Relaxed point defects in GaTaO4 (Pnc2)

Each is one defect in a periodic cell, named by the atoms that it adds and removes. Nearby atoms may have rearranged, and its site needn't be the most stable one. Unless it was free, the lattice is the bulk crystal's, which may come from another functional.

Cu in place of one Ga atom (CuGa15O64Ta16, charge -2), loosely relaxed in r2SCAN:
96
Lattice="0 9.2737 -5.5755 0 9.2737 5.5755 9.8709 0 -5.5755" pbc="T T T"
O 8.968 8.112 -9.492
Ta 7.495 9.248 -9.23
Ga 9.847 11.641 -8.342
O 8.246 5.88 -8.035
O 6.563 8.006 -8.048
O 8.244 10.541 -8.028
O 9.011 3.397 -6.818
O 4.057 8.031 -6.81
O 9.001 8.013 -6.779
O 5.797 10.52 -6.767
O 8.997 12.647 -6.803
Ta 7.396 6.975 -6.413
Ta 7.386 11.564 -6.392
Ga 9.868 4.643 -5.579
Ga 4.917 9.253 -5.528
O 6.549 3.598 -5.294
O 8.233 5.684 -5.279
O 6.566 8.228 -5.25
O 3.306 10.323 -5.26
O 8.248 10.312 -5.251
O 6.557 12.868 -5.278
O 8.243 14.932 -5.269
O 8.174 1.091 -5.214
O 1.7 8.182 -5.214
O 4.081 3.568 -4.05
O 5.792 5.708 -4.05
O 8.987 3.585 -4.034
O 4.09 8.247 -3.985
O 9 8.202 -4.037
O 5.838 10.346 -4.015
O 4.062 12.837 -4.039
O 9 12.845 -4.03
O 5.81 14.987 -4.039
O 0.903 10.435 -3.917
Ta 2.377 9.302 -3.654
Ta 7.366 4.625 -3.638
Ta 2.506 4.652 -3.638
Ta 7.418 9.262 -3.584
Ta 2.479 13.907 -3.618
Ta 7.392 13.916 -3.617
Ga 4.949 2.3 -2.808
Ga 0.024 6.906 -2.767
Ga 9.849 6.921 -2.797
Ga 4.924 6.975 -2.807
Ga 4.931 11.571 -2.79
Ga 4.94 16.253 -2.79
O 3.334 1.285 -2.486
O 6.568 3.339 -2.486
O 1.649 3.417 -2.504
O 3.305 5.936 -2.485
O 8.224 5.857 -2.502
O 1.627 8.006 -2.453
O 6.54 7.99 -2.486
O 3.309 10.542 -2.473
O 8.266 10.554 -2.478
O 6.549 12.636 -2.501
O 1.627 12.666 -2.461
O 3.323 15.186 -2.502
O 4.082 3.401 -1.278
O 5.789 5.874 -1.277
O 8.924 7.936 -1.345
O 4.069 12.654 -1.256
O 5.802 15.168 -1.256
O 0.875 5.9 -1.228
O 4.073 8.028 -1.19
O 0.87 10.535 -1.204
O 5.815 10.517 -1.235
O 0.86 15.149 -1.244
Ta 2.467 2.328 -0.833
Ta 7.406 6.949 -0.832
Ta 2.484 6.985 -0.816
Ta 2.475 11.574 -0.838
Ta 7.426 11.575 -0.824
Ta 2.445 16.246 -0.826
Ga 4.935 4.638 -0.042
Ga 0 9.274 0.003
Ga 4.954 9.296 0.049
Ga 0.004 13.905 -0.003
Ga 4.936 13.911 -0.044
O 1.627 3.615 0.306
O 3.313 5.681 0.298
O 1.622 8.237 0.324
O 6.564 8.226 0.315
O 3.304 10.321 0.326
O 1.638 12.865 0.295
O 3.322 14.95 0.282
O 0.871 5.704 1.546
O 0.871 10.348 1.538
O 0.885 14.963 1.542
O 4.033 8.205 1.561
O 5.782 10.302 1.589
Ta 2.451 9.288 1.992
Ga 0.022 11.628 2.779
O 1.605 7.994 3.096
O 0.95 10.611 4.227
Cu 0.002 9.277 5.356

Cu in place of one Ga atom (CuGa15O64Ta16, atomic moments summing to 1.9 μB), loosely relaxed in r2SCAN:
96
Lattice="0 9.2737 -5.5755 0 9.2737 5.5755 9.8709 0 -5.5755" pbc="T T T"
O 8.993 8.193 -9.591
Ta 7.397 9.286 -9.189
Ga 9.858 11.608 -8.361
O 8.249 5.913 -8.055
O 6.562 7.999 -8.062
O 8.245 10.551 -8.054
O 8.997 3.383 -6.814
O 5.812 5.89 -6.822
O 4.062 8.021 -6.818
O 8.998 8.019 -6.822
O 5.811 10.528 -6.819
O 8.993 12.661 -6.815
Ta 7.403 6.956 -6.398
Ta 7.4 11.592 -6.391
Ga 4.939 9.274 -5.588
Cu 0.001 9.277 -5.517
O 8.235 1.034 -5.26
O 6.561 3.595 -5.27
O 3.309 5.679 -5.271
O 8.247 5.681 -5.268
O 1.635 8.24 -5.261
O 6.561 8.231 -5.269
O 3.316 10.315 -5.266
O 8.247 10.315 -5.268
O 6.557 12.868 -5.265
O 8.245 14.952 -5.264
O 4.063 3.572 -4.037
O 8.993 3.573 -4.03
O 5.808 5.704 -4.035
O 4.061 8.203 -4.028
O 8.997 8.21 -4.031
O 5.812 10.337 -4.034
O 0.875 10.354 -4.029
O 4.062 12.845 -4.032
O 8.995 12.846 -4.028
O 5.81 14.977 -4.032
Ta 2.473 4.635 -3.609
Ta 7.399 4.642 -3.608
Ta 2.474 9.263 -3.614
Ta 7.405 9.273 -3.606
Ta 2.472 13.91 -3.609
Ta 7.401 13.912 -3.609
Ga 4.934 2.325 -2.794
Ga 0.014 6.938 -2.784
Ga 4.939 6.95 -2.791
Ga 4.936 11.589 -2.801
Ga 4.935 16.232 -2.802
O 3.315 1.277 -2.479
O 1.624 3.36 -2.483
O 6.562 3.362 -2.479
O 3.311 5.913 -2.479
O 8.249 5.916 -2.482
O 1.627 7.998 -2.479
O 6.558 7.999 -2.478
O 3.309 10.548 -2.488
O 8.246 10.552 -2.48
O 1.622 12.633 -2.483
O 6.559 12.634 -2.479
O 3.313 15.188 -2.48
O 0.882 1.261 -1.252
O 0.873 10.525 -1.253
O 4.061 3.388 -1.249
O 0.879 5.886 -1.24
O 5.813 5.887 -1.249
O 4.061 8.02 -1.242
O 8.993 8.017 -1.242
O 5.809 10.527 -1.244
O 4.057 12.657 -1.248
O 0.875 15.164 -1.243
Ta 2.465 2.315 -0.816
Ta 2.472 6.957 -0.815
Ta 7.41 6.964 -0.818
Ta 2.467 11.592 -0.824
Ta 7.406 11.592 -0.823
Ta 2.465 16.231 -0.824
Ga 0.001 4.637 -0.006
Ga 4.937 4.638 -0.019
Ga 0 9.274 -0.014
Ga 4.934 9.276 -0.013
Ga -0.001 13.913 -0.008
Ga 4.935 13.91 -0.017
O 1.625 3.597 0.31
O 3.314 5.68 0.311
O 1.622 8.232 0.307
O 6.554 8.232 0.312
O 3.309 10.317 0.305
O 1.623 12.867 0.305
O 0.877 5.703 1.545
O 4.059 8.212 1.543
O 0.876 10.341 1.539
O 5.808 10.346 1.546
O 0.878 14.976 1.542
Ta 2.468 9.277 1.968
Ga 0.003 6.957 2.777
Ga -0.001 11.59 2.776
O 1.626 7.997 3.094

Cu in place of one Ga atom (CuGa15O64Ta16, charge +2, atomic moments summing to 1.9 μB), loosely relaxed in r2SCAN:
96
Lattice="0 9.2737 -5.5755 0 9.2737 5.5755 9.8709 0 -5.5755" pbc="T T T"
O 8.943 8.093 -9.861
Ta 7.26 9.379 -9.223
Ga 9.866 11.633 -8.33
O 8.26 5.912 -8.086
O 6.571 8.009 -8.1
O 8.269 10.512 -8.091
O 4.037 8.04 -6.855
O 9.018 8.014 -6.903
O 5.827 10.515 -6.862
O 9 3.378 -6.824
O 8.98 12.659 -6.831
Ta 7.408 6.956 -6.428
Ta 7.407 11.575 -6.396
O 9.024 17.161 -5.745
Ga 4.94 9.277 -5.619
Ga 9.861 13.932 -5.619
Ga 4.904 13.823 -5.53
Cu 0.126 9.524 -5.44
O 6.583 3.63 -5.25
O 3.301 5.71 -5.293
O 8.27 5.708 -5.268
O 6.573 8.226 -5.286
O 1.677 8.327 -5.259
O 3.341 10.343 -5.256
O 8.262 10.288 -5.277
O 6.54 12.804 -5.251
O 8.178 14.858 -5.311
O 8.247 1.097 -5.219
O 4.089 8.227 -4.057
O 5.832 14.99 -4.084
O 4.061 3.6 -4.05
O 9.011 3.616 -4.009
O 5.826 5.734 -4.021
O 9.011 8.186 -3.977
O 5.819 10.323 -4.022
O 0.947 10.441 -3.967
O 4.076 12.823 -4.01
O 8.993 12.835 -4.035
Ta 2.458 4.638 -3.633
Ta 7.426 4.669 -3.602
Ta 2.507 9.27 -3.582
Ta 7.407 9.274 -3.623
Ta 2.501 13.886 -3.594
Ta 7.41 13.884 -3.613
Ga 4.902 6.972 -2.863
Ga 4.908 2.393 -2.776
Ga 4.95 11.571 -2.775
Ga 4.928 16.234 -2.827
Ga 0.068 6.838 -2.737
O 3.319 1.285 -2.49
O 1.629 3.366 -2.496
O 6.581 3.378 -2.487
O 3.297 5.923 -2.505
O 1.611 7.995 -2.497
O 8.262 10.505 -2.453
O 3.332 10.553 -2.454
O 6.562 12.623 -2.475
O 1.623 12.667 -2.452
O 3.291 15.21 -2.488
O 8.25 6.011 -2.415
O 6.63 7.995 -2.407
O 4.07 3.389 -1.254
O 0.91 5.845 -1.254
O 4.063 8.005 -1.304
O 0.883 10.542 -1.251
O 0.824 15.217 -1.285
O 5.822 15.17 -1.272
O 5.709 5.805 -1.231
O 5.811 10.53 -1.221
O 4.067 12.669 -1.243
Ta 2.49 2.321 -0.82
Ta 7.188 6.826 -0.787
Ta 2.488 6.928 -0.809
Ta 2.474 11.609 -0.81
Ta 7.399 11.612 -0.821
Ta 2.438 16.271 -0.825
Ga 4.874 9.263 -0.073
Ga 0.013 4.604 -0.027
Ga 0.023 9.271 -0.047
Ga 4.933 13.932 -0.024
O 1.645 3.576 0.313
O 3.331 5.665 0.313
O 1.619 8.213 0.293
O 6.496 8.242 0.306
O 3.296 10.312 0.311
O 1.608 12.893 0.293
O 0.914 5.663 1.46
O 4.041 8.207 1.512
O 0.879 10.338 1.527
O 5.755 10.401 1.541
O 0.865 14.998 1.493
Ta 2.458 9.281 1.978
Ga 0.072 6.838 2.615
Ga 0.001 11.588 2.755
O 1.544 8.013 3.096
O 0.898 10.549 4.293

Cu in place of one Ga atom (CuGa15O64Ta16, charge -1, atomic moments summing to 1 μB), loosely relaxed in r2SCAN:
96
Lattice="0 9.2737 -5.5755 0 9.2737 5.5755 9.8709 0 -5.5755" pbc="T T T"
O 8.956 8.127 -9.515
Ta 7.45 9.247 -9.202
Ga 9.859 11.622 -8.348
O 8.242 5.887 -8.035
O 6.552 8.005 -8.044
O 8.247 10.545 -8.048
O 9.003 3.384 -6.812
O 4.05 8.031 -6.817
O 8.997 8.011 -6.789
O 5.805 10.521 -6.799
O 8.997 12.652 -6.807
Ta 7.397 6.962 -6.4
Ta 7.394 11.577 -6.395
Ga 4.927 9.266 -5.56
O 6.556 3.585 -5.287
O 3.315 5.69 -5.288
O 8.239 5.677 -5.273
O 6.559 8.228 -5.257
O 1.619 8.257 -5.277
O 3.316 10.327 -5.261
O 8.244 10.312 -5.26
O 6.557 12.862 -5.27
O 8.241 14.936 -5.266
O 4.073 3.575 -4.052
O 8.988 3.567 -4.037
O 5.801 5.701 -4.05
O 4.055 8.213 -4.026
O 8.996 8.205 -4.036
O 5.821 10.337 -4.022
O 0.905 10.41 -3.956
O 4.063 12.845 -4.033
O 9.003 12.848 -4.023
O 5.81 14.978 -4.032
Ta 2.49 4.649 -3.627
Ta 7.384 4.629 -3.626
Ta 2.421 9.298 -3.628
Ta 7.411 9.267 -3.592
Ta 2.473 13.912 -3.613
Ta 7.398 13.91 -3.611
Ga 4.945 2.314 -2.809
Ga 0.012 6.92 -2.768
Ga 9.853 6.943 -2.792
Ga 4.929 6.962 -2.807
Ga 4.938 11.584 -2.796
Ga 4.932 16.239 -2.795
O 3.332 1.288 -2.489
O 6.566 3.348 -2.484
O 1.64 3.406 -2.496
O 3.308 5.928 -2.483
O 8.233 5.872 -2.494
O 1.624 8.003 -2.473
O 6.543 7.989 -2.487
O 3.316 10.543 -2.473
O 8.259 10.553 -2.481
O 6.565 12.626 -2.484
O 1.628 12.656 -2.465
O 3.306 15.196 -2.485
O 0.937 1.324 -1.319
O 4.076 3.399 -1.271
O 5.798 5.877 -1.269
O 8.941 7.956 -1.307
O 4.067 12.656 -1.253
O 5.802 15.165 -1.251
O 0.877 5.896 -1.231
O 4.068 8.027 -1.222
O 0.874 10.534 -1.221
O 5.82 10.518 -1.243
O 0.869 15.162 -1.239
Ta 2.469 2.326 -0.826
Ta 2.479 6.973 -0.819
Ta 7.405 6.952 -0.824
Ta 2.472 11.586 -0.827
Ta 7.424 11.571 -0.816
Ta 2.447 16.251 -0.817
Ga -0.001 4.638 -0.003
Ga 4.936 4.637 -0.034
Ga 0 9.274 -0.002
Ga 4.945 9.284 0.017
Ga 0.001 13.911 -0.003
Ga 4.936 13.91 -0.031
O 1.63 3.612 0.308
O 3.315 5.687 0.306
O 1.626 8.236 0.315
O 6.553 8.22 0.316
O 3.311 10.32 0.317
O 8.25 10.289 0.299
O 1.632 12.872 0.3
O 0.877 10.347 1.535
O 5.815 10.336 1.548
O 0.885 14.981 1.537
O 0.869 5.702 1.551
O 4.049 8.213 1.554
Ta 2.46 9.285 1.984
Ga 0.02 11.607 2.782
O 1.613 7.996 3.093
Cu 0 9.275 5.557

Cu in place of one Ga atom (CuGa15O64Ta16, charge +1, atomic moments summing to 1 μB), loosely relaxed in r2SCAN:
96
Lattice="0 9.2737 -5.5755 0 9.2737 5.5755 9.8709 0 -5.5755" pbc="T T T"
Cu 9.866 9.271 -11.066
O 8.984 8.174 -9.574
Ta 7.395 9.27 -9.163
Ga 9.838 11.623 -8.352
O 8.243 10.553 -8.052
O 8.245 5.908 -8.044
O 6.55 7.997 -8.05
O 8.997 3.373 -6.806
O 5.808 5.886 -6.818
O 4.056 8.024 -6.818
O 8.992 8.015 -6.82
O 5.813 10.531 -6.834
O 8.988 12.672 -6.814
Ta 7.398 6.949 -6.385
Ta 7.399 11.598 -6.386
Ga 4.939 9.285 -5.606
Ga 9.868 13.916 -5.575
O 6.569 3.601 -5.26
O 3.307 5.678 -5.275
O 8.254 5.682 -5.257
O 6.552 8.232 -5.265
O 1.591 8.262 -5.28
O 3.304 10.312 -5.267
O 8.247 10.315 -5.27
O 6.557 12.867 -5.255
O 8.244 14.96 -5.257
O 0.822 10.314 -4.071
O 4.068 3.576 -4.042
O 8.99 3.572 -4.031
O 5.815 5.711 -4.026
O 4.031 8.177 -4.047
O 8.998 8.212 -4.019
O 5.797 10.331 -4.039
O 4.067 12.844 -4.029
O 8.992 12.852 -4.026
O 5.807 14.974 -4.024
Ta 2.476 4.635 -3.608
Ta 7.408 4.66 -3.597
Ta 2.482 9.25 -3.613
Ta 7.401 9.28 -3.608
Ta 2.476 13.904 -3.613
Ta 7.396 13.91 -3.599
Ga 4.942 2.341 -2.797
Ga 0.016 6.917 -2.766
Ga 4.943 6.947 -2.784
Ga 4.938 11.588 -2.804
Ga 9.868 11.589 -2.809
Ga 4.927 16.228 -2.801
O 3.329 1.283 -2.49
O 1.623 3.359 -2.489
O 6.568 3.376 -2.475
O 3.316 5.909 -2.476
O 8.264 5.952 -2.467
O 1.625 7.993 -2.484
O 6.566 8.005 -2.466
O 3.302 10.544 -2.505
O 8.243 10.556 -2.484
O 1.617 12.618 -2.498
O 6.563 12.629 -2.46
O 3.302 15.19 -2.469
O 4.066 3.394 -1.251
O 4.065 8.019 -1.256
O 0.872 10.517 -1.287
O 4.051 12.652 -1.253
O 0.885 5.88 -1.239
O 5.82 5.889 -1.232
O 9.022 8.065 -1.192
O 5.812 10.528 -1.246
O 0.87 15.172 -1.245
Ta 2.471 2.318 -0.829
Ta 2.476 6.952 -0.814
Ta 7.396 6.957 -0.803
Ta 2.464 11.596 -0.824
Ta 7.407 11.595 -0.818
Ta 2.464 16.228 -0.827
Ga 0.007 4.633 -0.004
Ga 4.935 4.631 -0.008
Ga 0 9.273 -0.023
Ga 4.934 9.272 -0.025
Ga 4.936 13.907 -0.014
O 1.629 3.587 0.311
O 3.318 5.682 0.317
O 1.625 8.234 0.3
O 6.554 8.229 0.323
O 3.314 10.317 0.293
O 8.262 10.264 0.3
O 1.621 12.867 0.3
O 0.884 5.695 1.54
O 4.07 8.222 1.538
O 0.88 10.349 1.52
O 5.839 10.365 1.523
O 0.884 14.981 1.538
Ta 2.468 9.287 1.963
Ga 0.028 6.957 2.757
O 1.633 8 3.085
O 0.891 10.535 4.308
